Relaxed crystal structures

GdCu4Au (F-43m), relaxed in r2SCAN:
{"group": "F-43m", "cell": {"a": 7.096}, "sites": [["Gd", "4a", 0, 0, 0], ["Cu", "16e", 0.6239, 0.6239, 0.6239], ["Au", "4c", 0.25, 0.25, 0.25]]}

GdHfOs4 (F-43m), relaxed in r2SCAN:
{"group": "F-43m", "cell": {"a": 7.462}, "sites": [["Gd", "4a", 0, 0, 0], ["Os", "16e", 0.6247, 0.6247, 0.6247], ["Hf", "4c", 0.25, 0.25, 0.25]]}

GdIr4B (P6/mmm), relaxed in r2SCAN:
{"group": "P6/mmm", "cell": {"a": 5.392, "c": 7.369}, "sites": [["Gd", "1a", 0, 0, 0], ["Gd", "1b", 0, 0, 0.5], ["Ir", "2c", "1/3", "2/3", 0], ["Ir", "6i", 0.5, 0, 0.2928], ["B", "2d", "1/3", "2/3", 0.5]]}

GdIr4B (Cmmm), relaxed in r2SCAN:
{"group": "Cmmm", "cell": {"a": 5.321, "b": 9.392, "c": 7.347}, "sites": [["Gd", "2a", 0, 0, 0], ["Gd", "2d", 0, 0, 0.5], ["Ir", "4i", 0, 0.2956, 0], ["Ir", "4l", 0, 0.5, 0.2555], ["Ir", "8m", 0.25, 0.25, 0.3084], ["B", "4j", 0, 0.3639, 0.5]]}

GdIr4Be (Cmmm), relaxed in r2SCAN:
{"group": "Cmmm", "cell": {"a": 5.328, "b": 9.353, "c": 7.527}, "sites": [["Gd", "2a", 0, 0, 0], ["Gd", "2d", 0, 0, 0.5], ["Ir", "4i", 0, 0.2947, 0], ["Ir", "4l", 0, 0.5, 0.2388], ["Ir", "8m", 0.25, 0.25, 0.2996], ["Be", "4j", 0, 0.3762, 0.5]]}

GdNiIr4 (Cmmm), relaxed in r2SCAN:
{"group": "Cmmm", "cell": {"a": 5.234, "b": 9.138, "c": 8.25}, "sites": [["Gd", "2a", 0, 0, 0], ["Gd", "2d", 0, 0, 0.5], ["Ir", "4i", 0, 0.3073, 0], ["Ir", "4l", 0, 0.5, 0.2372], ["Ir", "8m", 0.25, 0.25, 0.2707], ["Ni", "4j", 0, 0.3563, 0.5]]}

GdHfRe4 (P63mc), relaxed in r2SCAN:
{"group": "P6_3mc", "cell": {"a": 5.332, "c": 8.743}, "sites": [["Gd", "2b", "1/3", "2/3", 0.0625], ["Hf", "2b", "1/3", "2/3", 0.4379], ["Re", "2a", 0, 0, 0.0017], ["Re", "6c", 0.829, 0.171, 0.2512]]}

GdCrIr4 (Cmmm), relaxed in r2SCAN:
{"group": "Cmmm", "cell": {"a": 5.29, "b": 9.211, "c": 8.384}, "sites": [["Gd", "2a", 0, 0, 0], ["Gd", "2d", 0, 0, 0.5], ["Ir", "4i", 0, 0.3039, 0], ["Ir", "4l", 0, 0.5, 0.2284], ["Ir", "8m", 0.25, 0.25, 0.2676], ["Cr", "4j", 0, 0.3537, 0.5]]}

GdIr4Si (Cmmm), relaxed in r2SCAN:
{"group": "Cmmm", "cell": {"a": 5.443, "b": 9.458, "c": 7.785}, "sites": [["Gd", "2a", 0, 0, 0], ["Gd", "2d", 0, 0, 0.5], ["Ir", "4i", 0, 0.3011, 0], ["Ir", "4l", 0, 0.5, 0.2409], ["Ir", "8m", 0.25, 0.25, 0.2857], ["Si", "4j", 0, 0.3593, 0.5]]}
